Relaxed structures: Pm-3m NiAl(110) on C2/m TaSb2(10-1)

12 cells of NiAl(110) on 4 of TaSb2(10-1), with [1-1-1] along [111]; the film is strained by +2.0% and −2.6% in the plane and +0.9% along its normal. The learned potential PET-MAD placed the film on the substrate, for up to three pairs of terminations. DFT then relaxed up to 6 Å on each side of the interface, with the rest of the substrate held and the rest of the film rigid, and the same atoms of each slab alone.

The interface (72 Al, 72 Ni, 48 Sb and 24 Ta atoms), relaxed in r2SCAN+rVV10:
216
Lattice="3.6719 9.3698 0 -11.0156 9.3698 0 0 0 38.4" pbc="T T F"
Sb -1.836 2.496 7.651
Sb -9.179 11.866 7.651
Sb -5.508 11.866 7.651
Sb -1.836 11.866 7.651
Sb -5.506 6.29 8.148
Sb -1.834 6.29 8.148
Sb 1.838 6.29 8.148
Sb -5.506 15.659 8.148
Ta -3.674 4.343 9.078
Ta -0.002 4.343 9.078
Ta -7.346 13.713 9.078
Ta -3.674 13.713 9.078
Ta 0 1.392 9.63
Ta -7.344 10.762 9.63
Ta -3.672 10.762 9.63
Ta 0 10.762 9.63
Sb -9.175 8.525 9.928
Sb -5.503 8.525 9.928
Sb -1.832 8.525 9.928
Sb 1.84 8.525 9.928
Sb -1.837 3.135 10.949
Sb -9.18 12.505 10.949
Sb -5.509 12.505 10.949
Sb -1.837 12.505 10.949
Sb -3.673 5.812 11.517
Sb -0.001 5.812 11.517
Sb -7.345 15.182 11.517
Sb -3.673 15.182 11.517
Sb 0.001 0.313 12.248
Sb -7.343 9.683 12.248
Sb -3.671 9.683 12.248
Sb 0.001 9.683 12.248
Ta -5.508 7.598 12.837
Ta -1.836 7.598 12.837
Ta 1.836 7.598 12.837
Ta -5.508 16.968 12.837
Ta -1.841 4.616 13.492
Ta -9.175 13.978 13.5
Ta -5.501 13.966 13.508
Ta -1.833 13.975 13.5
Sb 0 2.52 13.975
Sb -7.339 11.874 14.015
Sb -3.672 11.865 14.029
Sb 0 11.876 13.982
Sb -7.34 6.418 14.794
Sb -3.672 6.438 14.802
Sb 0.002 6.418 14.827
Sb -7.34 15.778 14.802
Sb -9.188 9.006 15.36
Sb -1.826 8.992 15.427
Sb 1.823 9.005 15.393
Sb -5.495 9.056 15.392
Sb -1.848 3.636 16.252
Sb -9.178 13.05 16.308
Sb -5.504 13.024 16.328
Sb -1.808 13.005 16.275
Ta 0.048 1.517 16.556
Ta -0.004 10.835 16.567
Ta -7.399 10.868 16.619
Ta -3.659 10.868 16.657
Ta -7.312 7.882 17.363
Ta -3.668 7.953 17.428
Ta -7.409 17.237 17.371
Ta 0.046 7.886 17.52
Sb -5.436 5.876 18.105
Sb -1.953 5.801 18.194
Sb -5.495 15.291 18.161
Sb 1.851 5.805 18.347
Sb -9.236 9.673 18.409
Sb 1.901 10.066 18.408
Sb -5.593 9.927 18.5
Sb -1.732 9.882 18.538
Ni -3.8 6.514 20.144
Ni -0.779 1.876 20.542
Al -4.761 4.198 20.49
Al 0.122 4.179 20.502
Ni -2.276 4.311 20.479
Al 0.462 11.333 20.542
Al -5.987 13.549 20.491
Al -7.441 15.981 20.478
Al -6.274 6.548 20.617
Al -7.788 8.835 20.622
Ni -10.27 8.899 20.602
Ni -6.84 11.23 20.59
Al -9.293 11.332 20.586
Al -4.367 11.314 20.596
Ni -8.457 13.678 20.577
Ni -5.009 15.863 20.604
Ni 1.06 6.536 20.679
Al -1.321 6.637 20.665
Al -2.986 8.785 20.656
Al 1.956 8.812 20.702
Ni -5.366 8.876 20.714
Ni -0.475 8.913 20.666
Ni -1.964 11.241 20.662
Ni -3.508 13.568 20.71
Al -1.542 3.066 22.533
Al -3.063 5.408 22.494
Ni -6.742 14.749 22.531
Al -0.006 0.716 22.575
Ni 0.913 3.069 22.588
Ni -5.494 5.354 22.596
Ni -0.594 5.375 22.573
Al 1.846 5.382 22.626
Ni -6.991 7.725 22.615
Al -4.561 7.677 22.595
Ni 2.786 7.688 22.609
Ni -8.561 10.09 22.576
Al -6.123 10.088 22.628
Ni -3.681 10.065 22.606
Al -1.229 10.08 22.645
Ni 1.189 10.115 22.585
Al -7.656 12.427 22.562
Ni -5.226 12.427 22.608
Al -2.758 12.413 22.64
Ni -0.32 12.441 22.585
Al -4.285 14.753 22.624
Al -5.79 17.097 22.585
Al 0.327 7.744 22.656
Ni -2.1 7.751 22.672
Ni -0.772 1.879 24.6
Al -4.741 4.214 24.638
Ni -2.292 4.224 24.578
Al 0.153 4.211 24.633
Al -6.256 6.55 24.638
Ni -3.797 6.536 24.587
Al -1.36 6.544 24.644
Ni 1.089 6.549 24.646
Ni -10.251 8.903 24.612
Al -7.798 8.911 24.629
Ni -5.344 8.897 24.628
Al 1.997 8.909 24.624
Al -9.336 11.245 24.622
Al -4.449 11.239 24.64
Ni -6.889 11.269 24.623
Al 0.456 11.258 24.633
Ni -8.402 13.589 24.636
Al -5.973 13.603 24.627
Ni -3.539 13.575 24.645
Al -7.476 15.925 24.631
Ni -5.03 15.941 24.632
Al -2.911 8.899 24.653
Ni -0.455 8.906 24.651
Ni -2.013 11.235 24.651
Al 0.004 0.704 26.663
Al -1.526 3.046 26.663
Ni 0.922 3.046 26.672
Ni -5.504 5.388 26.672
Al -3.056 5.389 26.663
Ni -0.608 5.388 26.672
Al 1.84 5.389 26.663
Ni -7.034 7.731 26.672
Al -4.586 7.731 26.663
Ni -2.138 7.731 26.672
Al 0.31 7.731 26.663
Ni 2.758 7.731 26.672
Ni -8.563 10.073 26.672
Al -6.116 10.074 26.663
Ni -3.668 10.073 26.672
Al -1.22 10.074 26.663
Ni 1.228 10.073 26.672
Al -7.646 12.416 26.663
Ni -5.198 12.416 26.672
Al -2.75 12.416 26.663
Ni -0.302 12.416 26.672
Ni -6.728 14.758 26.672
Al -4.28 14.759 26.663
Al -5.81 17.101 26.663
Ni -0.76 1.876 28.658
Al -4.738 4.219 28.71
Ni -2.289 4.218 28.658
Al 0.158 4.219 28.71
Al -6.268 6.561 28.71
Ni -3.819 6.561 28.658
Al -1.372 6.561 28.71
Ni 1.076 6.561 28.658
Ni -10.245 8.903 28.658
Al -7.798 8.904 28.71
Ni -5.349 8.903 28.658
Al -2.902 8.904 28.71
Ni -0.454 8.903 28.658
Al 1.994 8.904 28.71
Al -9.328 11.246 28.71
Ni -6.879 11.246 28.658
Al -4.432 11.246 28.71
Ni -1.983 11.246 28.658
Al 0.464 11.246 28.71
Ni -8.409 13.588 28.658
Al -5.962 13.589 28.71
Ni -3.514 13.588 28.658
Al -7.492 15.931 28.71
Ni -5.043 15.931 28.658
Ni 0.925 3.05 30.653
Ni -5.501 5.392 30.653
Ni -0.605 5.392 30.653
Ni -7.031 7.735 30.653
Ni -2.135 7.734 30.653
Ni 2.761 7.734 30.653
Ni -8.561 10.077 30.653
Ni -3.665 10.077 30.653
Ni 1.231 10.077 30.653
Ni -5.195 12.419 30.653
Ni -0.299 12.419 30.653
Ni -6.725 14.762 30.653
Al 0.006 0.706 30.784
Al -1.524 3.048 30.784
Al -3.054 5.391 30.784
Al 1.842 5.391 30.784
Al -4.584 7.733 30.784
Al 0.312 7.733 30.784
Al -6.114 10.076 30.784
Al -1.218 10.076 30.784
Al -7.644 12.418 30.784
Al -2.748 12.418 30.784
Al -4.278 14.761 30.784
Al -5.808 17.103 30.784

The strained slab of Pm-3m NiAl(110) alone (72 Al and 72 Ni atoms), relaxed in r2SCAN+rVV10:
144
Lattice="3.6719 9.3698 0 -11.0156 9.3698 0 0 0 24" pbc="T T F"
Al -4.734 4.214 6.832
Al 0.162 4.214 6.832
Al -6.264 6.556 6.832
Al -1.368 6.556 6.832
Al -7.794 8.899 6.832
Al -2.898 8.899 6.832
Al 1.997 8.898 6.832
Al -9.324 11.241 6.832
Al -4.428 11.241 6.832
Al 0.468 11.241 6.832
Al -5.958 13.583 6.832
Al -7.488 15.926 6.832
Ni -0.756 1.871 7.016
Ni -2.286 4.214 7.016
Ni -3.816 6.556 7.016
Ni 1.08 6.556 7.017
Ni -10.242 8.899 7.016
Ni -5.346 8.899 7.016
Ni -0.451 8.899 7.017
Ni -6.876 11.241 7.016
Ni -1.98 11.241 7.017
Ni -8.406 13.584 7.017
Ni -3.51 13.584 7.017
Ni -5.04 15.926 7.017
Al 0.009 0.7 8.948
Al -1.521 3.042 8.948
Al -3.051 5.385 8.948
Al 1.845 5.385 8.948
Al -4.581 7.727 8.948
Al 0.315 7.727 8.948
Al -6.111 10.07 8.948
Al -1.215 10.07 8.948
Al -7.641 12.412 8.948
Al -2.745 12.412 8.948
Al -4.275 14.755 8.948
Al -5.805 17.097 8.948
Ni 0.927 3.042 8.954
Ni -5.499 5.385 8.954
Ni -0.603 5.385 8.954
Ni -7.029 7.727 8.954
Ni -2.133 7.727 8.954
Ni 2.762 7.727 8.954
Ni -8.559 10.07 8.954
Ni -3.663 10.07 8.954
Ni 1.232 10.07 8.954
Ni -5.193 12.412 8.954
Ni -0.297 12.412 8.954
Ni -6.723 14.755 8.954
Ni -0.756 1.871 10.968
Al -4.734 4.214 10.983
Ni -2.286 4.214 10.968
Al 0.162 4.214 10.983
Al -6.264 6.556 10.983
Ni -3.816 6.556 10.968
Al -1.368 6.556 10.983
Ni 1.08 6.556 10.968
Ni -10.242 8.899 10.968
Al -7.794 8.899 10.983
Ni -5.346 8.899 10.968
Al -2.898 8.899 10.983
Ni -0.45 8.899 10.968
Al 1.998 8.899 10.983
Al -9.324 11.241 10.983
Ni -6.876 11.241 10.968
Al -4.428 11.241 10.983
Ni -1.98 11.241 10.968
Al 0.468 11.241 10.983
Ni -8.406 13.584 10.968
Al -5.958 13.584 10.983
Ni -3.51 13.584 10.968
Al -7.488 15.926 10.983
Ni -5.04 15.926 10.968
Al 0.009 0.7 13.011
Al -1.521 3.043 13.011
Ni 0.927 3.042 13.021
Ni -5.499 5.385 13.021
Al -3.051 5.385 13.011
Ni -0.603 5.385 13.021
Al 1.845 5.385 13.011
Ni -7.029 7.727 13.021
Al -4.581 7.728 13.011
Ni -2.133 7.727 13.021
Al 0.315 7.728 13.011
Ni 2.763 7.727 13.021
Ni -8.559 10.069 13.021
Al -6.111 10.07 13.011
Ni -3.663 10.069 13.021
Al -1.215 10.07 13.011
Ni 1.233 10.069 13.021
Al -7.641 12.413 13.011
Ni -5.193 12.412 13.021
Al -2.745 12.413 13.011
Ni -0.297 12.412 13.021
Ni -6.723 14.754 13.021
Al -4.275 14.755 13.011
Al -5.805 17.098 13.011
Ni -0.755 1.872 15.006
Ni -2.285 4.215 15.006
Ni -3.815 6.557 15.006
Ni 1.081 6.557 15.006
Ni -10.241 8.9 15.006
Ni -5.345 8.9 15.006
Ni -0.449 8.9 15.006
Ni -6.875 11.242 15.006
Ni -1.979 11.242 15.006
Ni -8.405 13.585 15.006
Ni -3.509 13.584 15.006
Ni -5.039 15.927 15.006
Al -4.733 4.215 15.058
Al 0.163 4.215 15.058
Al -6.263 6.558 15.058
Al -1.367 6.558 15.058
Al -7.793 8.9 15.058
Al -2.897 8.9 15.058
Al 1.998 8.9 15.058
Al -9.323 11.242 15.058
Al -4.427 11.242 15.058
Al 0.469 11.242 15.058
Al -5.957 13.585 15.058
Al -7.487 15.927 15.058
Ni 0.93 3.046 17.001
Ni -5.496 5.388 17.001
Ni -0.6 5.388 17.001
Ni -7.026 7.731 17.001
Ni -2.13 7.731 17.001
Ni 2.766 7.731 17.001
Ni -8.556 10.073 17.001
Ni -3.66 10.073 17.001
Ni 1.236 10.073 17.001
Ni -5.19 12.416 17.001
Ni -0.294 12.416 17.001
Ni -6.72 14.758 17.001
Al 0.011 0.702 17.133
Al -1.519 3.045 17.133
Al -3.049 5.387 17.133
Al 1.847 5.387 17.133
Al -4.579 7.729 17.133
Al 0.317 7.729 17.133
Al -6.109 10.072 17.133
Al -1.213 10.072 17.133
Al -7.639 12.414 17.133
Al -2.743 12.414 17.133
Al -4.273 14.757 17.133
Al -5.803 17.099 17.133
